Relaxed structures: amorphous As27Ge18S55

A learned potential made each cell by melting and quenching, and set its density. DFT then relaxed only the atoms.

A cell of the glass (As22Ge15S45), relaxed in r2SCAN-D3:
82
Lattice="13.2963 0 0 0 13.2963 0 0 0 13.2963" pbc="T T T"
S 13.188 7.163 0.122
As 8.96 5.952 0.522
Ge 11.436 3.205 0.926
S 0.323 3.669 0.886
Ge 0.55 9.115 1.016
S 11.061 0.945 1.156
As 3.282 12.99 1.355
As 6.778 5.174 1.535
S 2.715 9.14 1.522
As 4.604 1.907 1.558
As 7.952 2.999 1.966
As 9.884 4.507 2.277
As 3.308 5.437 2.346
S 12.338 9.512 2.599
Ge 1.036 4.595 2.8
Ge 11.083 0.4 3.302
As 3.833 3.278 3.557
S 7.033 5.955 3.663
S 12.935 6.095 3.694
As 5.439 7.589 3.703
S 5.541 11.364 3.853
S 13.11 12.934 3.879
S 9.442 12.321 3.991
S 1.657 2.973 4.195
S 3.544 6.499 4.347
Ge 13.138 10.727 4.301
S 2.082 10.659 4.375
S 10.52 2.129 4.636
S 6.85 1.505 4.942
S 3.485 0.565 5.234
Ge 5.561 13.044 5.336
Ge 8.928 0.74 5.359
As 12.418 4.97 5.605
S 10.32 5.877 5.66
S 6.084 8.272 5.789
Ge 5.06 10.259 5.771
S 12.348 9.692 6.109
As 2.629 9.964 6.426
S 0.217 6.4 7.051
As 10.75 11.043 7.126
S 6.001 11.808 7.136
As 12.29 0.229 7.251
Ge 2.711 0.458 7.345
S 0.763 1.597 7.36
S 8.83 0.565 7.596
S 7.575 4.918 7.638
Ge 9.785 5.172 7.708
S 11.15 3.381 7.773
S 2.307 11.628 7.948
S 9.421 9.645 8.282
S 4.426 6.436 8.594
As 10.617 1.408 8.72
As 4.285 1.864 8.701
As 12.4 11.62 8.909
As 2.538 3.604 9.043
As 12.776 5.948 9.154
Ge 6.457 5.921 9.314
S 10.54 6.499 9.282
S 0.267 8.042 9.731
S 7.615 7.665 10.072
S 4.747 10.183 10.105
Ge 9.725 10.226 10.44
As 3.7 5.305 10.461
S 10.889 12.117 10.549
S 4.292 0.711 10.608
S 1.241 2.719 10.64
S 5.804 4.522 10.908
Ge 6.376 9.149 11.211
S 7.868 10.779 11.562
Ge 12.645 8.489 11.698
S 10.447 8.615 11.824
As 3.425 10.975 11.761
Ge 2.731 1.688 11.901
S 11.035 3.573 12.044
As 8.89 4.266 12.008
S 0.248 10.381 12.469
As 3.33 8.638 12.658
S 7.873 2.547 13.066
S 5.536 8.31 13.111
S 1.655 0.276 13.244
S 3.712 3.176 13.228
S 4.832 12.039 13.234

A cell of the glass (As22Ge14S44), relaxed in r2SCAN-D3:
80
Lattice="13.1877 0 0 0 13.1877 0 0 0 13.1877" pbc="T T T"
As 4.146 2.607 0.372
As 3.731 6.579 0.55
As 6.142 7.089 0.718
S 5.361 0.709 0.785
Ge 11.255 10.127 0.965
S 9.04 10.269 1.196
As 6.843 4.739 1.268
S 2.24 1.924 1.433
S 11.821 8.066 1.574
As 1.165 3.866 1.819
As 3.009 9.317 2.023
S 4.862 3.905 2.098
S 12.395 2.801 2.285
S 5.197 10.068 2.346
S 12.502 11.461 2.257
S 3.172 7.147 2.686
S 9.396 5.353 3.106
As 10.941 8.369 3.626
S 3.251 12.749 3.705
As 7.313 5.992 3.757
S 1.542 4.217 4.093
Ge 4.718 11.154 4.195
As 12.266 10.495 4.251
Ge 13.086 2.747 4.415
S 12.275 6.846 4.687
S 10.387 11.689 4.82
S 6.802 4.084 4.86
Ge 10.647 5.361 4.915
S 6.551 12.038 5.121
As 0.208 0.427 5.258
S 3.67 9.685 5.531
S 11.388 3.437 5.74
S 7.719 8.926 5.715
As 2.597 0.063 5.792
Ge 4.174 5.975 5.826
S 3.603 3.447 6.582
As 2.004 10.829 6.571
Ge 7.091 4.925 6.849
S 9.351 5.826 6.873
As 6.794 10.657 6.9
Ge 10.484 11.182 6.953
As 2.076 6.813 7.138
S 11.071 9.008 7.146
As 1.582 4.377 7.304
Ge 9.054 8.09 7.254
As 12.727 0.865 7.626
S 5.644 6.397 7.576
S 8.552 11.71 7.914
S 7.049 3.11 8.152
S 12.274 11.877 8.153
S 4.997 0.596 8.342
Ge 4.837 2.825 8.374
S 2.827 10.919 8.696
S 1.345 1.23 8.989
S 11.411 3.859 9.327
S 2.72 7.034 9.336
S 8.177 8.079 9.26
Ge 3.121 13.022 9.301
S 9.365 1.152 9.396
Ge 2.289 4.884 9.621
S 11.973 7.379 10.004
S 4.035 3.639 10.264
As 9.804 2.939 10.654
Ge 12.138 5.321 10.834
Ge 9.945 8.011 10.763
As 10.238 10.466 10.784
As 7.538 5.368 11.03
As 10.707 0.691 11.156
S 0.999 4.645 11.443
S 3.48 12.904 11.502
S 6.227 7.132 11.639
As 5.721 0.19 11.78
S 6.436 11.185 12.029
S 12.014 10.631 12.136
S 6.742 3.718 12.237
Ge 8.625 11.366 12.457
As 9.227 6.481 12.595
S 9.169 0.323 12.788
S 11.034 5.133 12.75
S 3.189 8.7 13.05

A cell of the glass (As22Ge15S45), relaxed in r2SCAN-D3:
82
Lattice="13.2963 0 0 0 13.2963 0 0 0 13.2963" pbc="T T T"
S 12.704 8.906 0.268
S 2.8 8.36 0.894
Ge 10.589 8.721 0.937
S 5.519 10.775 0.987
As 0.331 6.139 1.145
As 1.407 3.876 1.313
S 3.634 4.461 1.346
S 2.384 0.516 1.891
S 6.013 0.826 1.938
S 9.931 6.801 1.854
As 13.014 10.474 1.871
Ge 4.166 9.558 2.182
As 11.572 5.295 2.272
Ge 7.333 9.981 2.266
S 10.774 10.417 2.388
As 1.902 7.259 2.694
S 12.09 0.797 2.946
Ge 4.145 1.449 2.979
S 5.705 8.117 3.098
S 6.36 4.159 3.219
Ge 0.932 1.292 3.357
S 1.122 3.511 3.517
As 4.107 3.895 3.505
As 0.727 9.106 3.81
As 2.756 10.617 3.925
Ge 6.483 0.052 3.972
S 7.387 11.371 4.173
S 11.668 5.52 4.517
As 10.337 3.676 4.632
S 4.493 0.367 4.927
S 7.996 1.308 5.063
Ge 12.1 0.714 5.193
Ge 7.029 3.316 5.184
Ge 5.343 8.334 5.308
S 1.035 0.539 5.445
S 4.006 10.078 5.714
S 8.706 4.605 5.928
S 4.25 6.484 5.911
As 9.064 9.433 5.92
S 10.995 12.215 5.853
S 11.444 2.556 6.275
S 7.245 8.152 6.463
S 5.307 3.348 6.618
S 12.452 7.923 7.099
As 5.773 5.461 7.249
S 1.253 4.89 7.54
S 0.879 11.222 7.519
As 9.937 13.05 7.643
As 10.23 8.029 7.729
As 8.558 10.918 7.882
Ge 0.479 9.174 8.35
S 2.497 8.235 8.367
S 4.207 12.71 8.568
As 0.732 3.053 8.704
Ge 2.338 6.127 9.072
S 10.094 9.8 9.111
S 6.924 1.852 9.326
S 2.88 2.7 9.282
S 11.447 13.101 9.369
Ge 13.294 11.849 9.455
As 4.704 5.475 9.572
As 5.841 7.846 9.643
S 10.165 2.935 9.787
S 7.917 6.826 9.816
As 11.043 5.034 9.932
Ge 3.128 0.61 10.081
As 4.715 11.063 10.052
S 13.151 9.801 10.384
S 6.771 11.695 10.715
As 8.118 3.144 10.775
As 13.212 4.115 10.865
S 1.178 13.14 10.894
S 1.124 6.002 10.972
Ge 6.454 0.569 11.094
S 5.477 8.48 11.733
S 4.39 0.897 11.92
Ge 8.622 6.908 11.934
S 10.489 5.646 12.061
S 8.037 1.481 12.367
As 5.091 6.431 12.494
S 9.078 9.021 12.602
S 7.099 5.825 13.216

A cell of the glass (As22Ge15S45), relaxed in r2SCAN-D3:
82
Lattice="13.2963 0 0 0 13.2963 0 0 0 13.2963" pbc="T T T"
Ge 1.819 9.716 0.267
S 9.632 3.274 0.463
Ge 10.656 7.201 0.843
As 5.377 5.341 1.025
S 2.874 11.454 1.225
As 0.999 12.74 1.539
S 5.171 1.951 1.619
S 13.151 3.228 1.606
Ge 12.567 9.884 1.579
S 10.468 9.263 1.723
As 6.483 11.968 1.791
S 0.935 8.373 1.864
Ge 11.055 3.912 2.018
S 6.249 7.159 2.003
S 8.579 12.732 2.038
As 3.32 4.905 2.416
S 11.158 6.048 2.644
As 4.239 8.043 2.579
As 5.455 3.77 2.932
S 13.057 11.514 3.022
As 2.072 1.199 3.08
Ge 5.46 0.414 3.222
As 6.933 10.014 3.274
As 11.446 1.054 3.497
S 10.539 3.052 3.996
S 3.666 6.423 4.051
S 4.87 9.607 4.103
S 3.551 0.032 4.342
Ge 8.493 12.886 4.267
S 6.931 1.113 4.772
As 0.313 0.966 4.855
S 7.822 10.935 5.127
S 10.446 13.243 5.231
As 1.237 4.719 5.349
S 12.873 6.3 5.524
As 7.519 7.386 5.453
S 6.987 5.217 5.725
S 9.749 7.544 5.959
S 0.179 2.839 6.088
S 13.135 9.928 6.283
Ge 0.317 7.848 6.957
S 4.823 11.297 7.196
S 2.436 7.38 7.415
S 10.024 4.331 7.469
S 6.911 8.324 7.485
Ge 7.881 4.621 7.688
As 1.765 5.21 7.743
S 3.769 4.24 7.921
Ge 9.121 8.397 7.896
S 6.818 2.685 8.14
As 0.111 0.02 8.21
Ge 12.096 10.061 8.283
S 9.899 10.457 8.274
S 2.359 0.2 8.397
As 2.998 11.298 8.508
As 6.544 11.811 8.569
S 12.442 7.94 8.89
S 13.065 1.903 9.458
As 7.188 6.242 9.491
As 5.195 0.37 9.58
Ge 10.939 3.878 9.566
S 12.976 11.586 9.662
S 9.245 7.198 9.771
As 3.778 3.643 10.087
Ge 7.705 2.459 10.165
S 9.804 1.922 10.271
S 5.991 10.509 10.343
Ge 1.525 2.756 10.713
As 4.127 11.723 10.714
S 7.383 4.509 11.198
As 1.923 6.964 11.159
S 6.527 0.963 11.311
S 0.033 4.356 11.448
S 3.691 5.488 11.374
Ge 9.679 4.859 12.009
S 3.171 8.636 12.174
S 12.105 7.023 12.439
S 1.854 1.611 12.542
S 13.161 10.497 12.802
Ge 12.789 2.108 12.897
As 0.681 5.934 13.09
S 8.783 6.708 13.142

A cell of the glass (As22Ge14S44), relaxed in r2SCAN-D3:
80
Lattice="13.1877 0 0 0 13.1877 0 0 0 13.1877" pbc="T T T"
S 8.525 8.307 0.354
Ge 2.731 7.461 0.956
S 9.657 0.81 1.121
S 7.148 11.565 1.086
S 7.874 5.25 1.26
S 1.389 10.566 1.406
S 1.886 2.975 1.636
As 11.235 3.494 1.771
S 4.163 5.933 1.754
Ge 2.473 0.785 1.85
As 9.014 12.111 2.213
S 4.667 0.624 2.342
S 11.84 6.972 2.282
As 8.85 3.702 2.575
As 12.761 11.372 2.552
S 4.336 9.854 2.653
As 11.091 1.27 2.796
As 2.213 9.014 2.859
S 5.698 3.56 3.37
Ge 0.857 0.031 3.538
Ge 11.472 5.151 3.535
As 5.826 8.412 3.59
As 12.097 8.54 3.811
As 4.065 6.698 3.875
S 7.838 13.155 3.877
As 4.212 2.042 4.051
S 9.361 5.099 4.314
S 9.915 8.952 4.446
As 9.299 1.452 4.645
S 0.512 11.315 4.632
S 0.382 1.763 4.822
As 5.521 5.033 5.1
S 13.069 5.171 5.076
S 5.427 1.112 5.777
As 12.93 7.268 5.85
S 5.936 8.97 5.779
S 3.446 11.351 5.917
S 10.563 13.129 5.944
S 3.703 4.237 6.3
As 3.759 9.182 6.338
S 10.287 9.357 6.409
Ge 12.88 0.654 6.773
As 10.722 7.21 7.004
Ge 4.523 2.413 7.312
S 12.197 2.726 7.625
As 9.117 0.383 7.657
Ge 3.769 12.005 7.988
As 1.481 9.431 8.277
S 6.002 12.141 8.265
S 2.879 1.216 8.415
S 9.492 11.637 8.752
Ge 10.651 1.945 8.947
S 5.767 2.755 9.138
S 2.041 7.513 9.314
As 11.528 7.555 9.32
As 12.494 9.854 9.464
S 9.446 3.704 9.646
S 2.56 10.996 9.573
S 9.43 8.263 9.887
Ge 4.123 1.775 10.307
Ge 6.372 12.302 10.441
S 11.532 0.766 10.654
Ge 9.818 12.561 10.738
S 7.951 0.543 11.116
S 6.678 10.187 11.063
S 7.135 5.869 11.271
Ge 1.682 8.056 11.45
S 3.205 3.322 11.549
S 4.588 13.142 11.49
S 0.026 9.572 11.556
Ge 8.987 7.061 11.71
As 9.919 3.674 11.858
S 10.702 5.732 12.235
S 10.205 11.034 12.267
As 7.492 4.077 12.536
S 3.545 8.73 12.466
As 1.328 2.479 12.691
Ge 8.134 10.306 12.725
S 1.205 6.377 12.853
S 1.725 0.261 12.99

A cell of the glass (As22Ge15S45), relaxed in r2SCAN-D3:
82
Lattice="13.2963 0 0 0 13.2963 0 0 0 13.2963" pbc="T T T"
Ge 4.55 2.575 0.155
As 8.831 12.779 0.185
S 5.148 0.252 0.312
As 8.705 1.88 0.752
S 0.348 3.583 0.97
As 6.507 5.427 1.248
As 10.76 0.528 1.318
Ge 13.112 5.704 1.339
S 8.089 7.034 1.295
As 3.065 5.389 1.699
S 4.792 6.811 1.92
S 1.472 6.963 2.165
Ge 5.82 0.419 2.371
S 7.547 1.767 2.681
S 11.33 5.749 2.675
S 0.008 11.273 2.716
As 1.912 12.481 2.941
S 10.183 13.108 3.395
S 6.08 11.794 3.554
S 4.301 1.321 3.809
As 11.439 3.806 3.811
As 0.577 1.148 3.897
Ge 12.218 12.589 4.17
S 9.237 4.124 4.323
S 12.416 8.088 4.919
S 2.626 11.53 4.874
Ge 4.521 12.667 4.874
S 0.939 5.066 4.995
As 6.215 5.301 5.218
S 4.196 6.337 5.223
As 2.466 3.493 5.558
S 7.541 7.056 5.582
S 1.288 1.563 5.998
As 12.348 4.491 6.027
S 11.716 11.55 6.088
As 11.203 6.713 6.218
Ge 9.037 3.134 6.276
As 13.198 9.784 6.259
S 7.224 1.824 6.397
S 10.542 1.574 6.816
S 5.387 9.666 6.82
S 8.414 11.821 6.986
S 4.84 13.039 7.086
Ge 3.579 6.133 7.334
Ge 6.72 8.002 7.423
As 6.321 4.209 7.629
Ge 8.69 0.61 7.68
Ge 6.307 11.505 7.688
S 2.857 4.07 7.782
S 8.537 4.576 7.945
S 2.386 7.882 7.891
S 12.265 9.249 8.236
As 12.604 6.969 8.265
S 5.564 6.309 8.572
S 8.435 8.601 8.645
S 10.928 6.348 9.656
S 8.558 1.175 9.866
As 2.255 10.696 9.868
S 6.264 11.551 9.902
Ge 11.106 2.485 10.087
As 2.307 7.271 10.159
Ge 7.911 10.083 10.29
S 9.964 10.948 10.326
S 0.399 4.117 10.503
As 4.081 8.982 10.47
As 0.695 9.031 10.856
S 11.824 0.469 11.085
Ge 9.788 12.99 11.221
Ge 11.926 5.242 11.34
S 8.06 5.852 11.337
S 5.994 3.287 11.687
S 2.001 11.735 11.824
S 10.597 3.68 12.076
As 5.934 5.496 12.064
S 2.659 1.876 12.172
S 7.201 9.21 12.181
Ge 1.586 3.734 12.38
As 8.79 7.583 12.512
S 2.903 5.515 12.691
S 3.925 9.105 12.673
S 12.477 6.829 12.806
As 1.8 9.791 12.989
